Ca4AgPd3Zn2 (C2)

This crystal was modelled from Ca2Pd2Zn (Immm; itself a constructed crystal) by replacing 25% of the Pd by Ag in an ordered pattern.

r2SCAN: meta-GGA DFT (our DFT code), gave the structure
HSE06: hybrid DFT (our DFT code), relaxed for itself
PBEsol: plane-wave DFT (our DFT code), relaxed for itself
PET-OMat-S: machine-learned potential, relaxed for itself

Computing times, on virtual CPUs of a shared AMD EPYC server
Method | k-points | One run
r2SCAN (our DFT code) | 7×7×7 | 4 min on 1 CPU
r2SCAN (VASP) | 7×7×7 | not given
PBEsol (our DFT code) | 7×7×7 | 3 min on 1 CPU
r2SCAN+SOC (our DFT code) | 7×7×7 | 2.3 min on 6 CPUs
HSE06 (our DFT code) | 7×7×7 | 75 s on 16 CPUs
PET-OMat-S | n/a | under 1 s on 1 CPU
One run is the wall time to compute the 10-atom cell from scratch, at fixed geometry with those k-points, plus any analysis of its bands, orbitals and charges, which differs between methods.

HSE06 tends to make a metal's bands too wide and its moments too large, so a GGA is often nearer to measurement. The density of states is a broadened average over interpolated bands, and can be 20% or more from the value at the Fermi level itself.

The crystal is monoclinic (C2). Its primitive cell in POSCAR format:
Ca4AgPd3Zn2
1.0
-2.8545 2.155 4.4254
-2.8545 -2.155 -4.4254
2.8545 -6.4702 4.428
Ca Zn Ag Pd
4 2 1 3
Direct
0.6963 0.1487 0.8413
0.6955 0.6492 0.3561
0.2931 0.3394 0.6439
0.3074 0.8551 0.1587
0.0084 0.7515 0.7461
0.0054 0.2623 0.2539
0.739 0.739 0
0.7478 0.2478 0.5
0.2477 0.2477 0
0.2594 0.7594 0.5

Formation energy (eV/atom): r2SCAN gives −0.597, HSE06 gives −0.640, PBEsol gives −0.570, PET-OMat-S gives −0.592
Volume per atom (Å³): r2SCAN gives 21.79, HSE06 gives 22.45, PBEsol gives 21.24, PET-OMat-S gives 22.44
Bulk modulus (GPa): PET-OMat-S gives 54
Density of states within 0.4 eV of E_F (states/eV per atom): r2SCAN gives 0.43, HSE06 gives 0.38, PBEsol gives 0.44

It has no band gap in r2SCAN. It has none in HSE06 either.

At 0 K, PET-OMat-S finds no imaginary vibration in a supercell of 80 atoms. Its r2SCAN energy of mixing from Ca2Pd2Zn and Ca2Ag2Zn in the Immm structure is +3 meV/atom.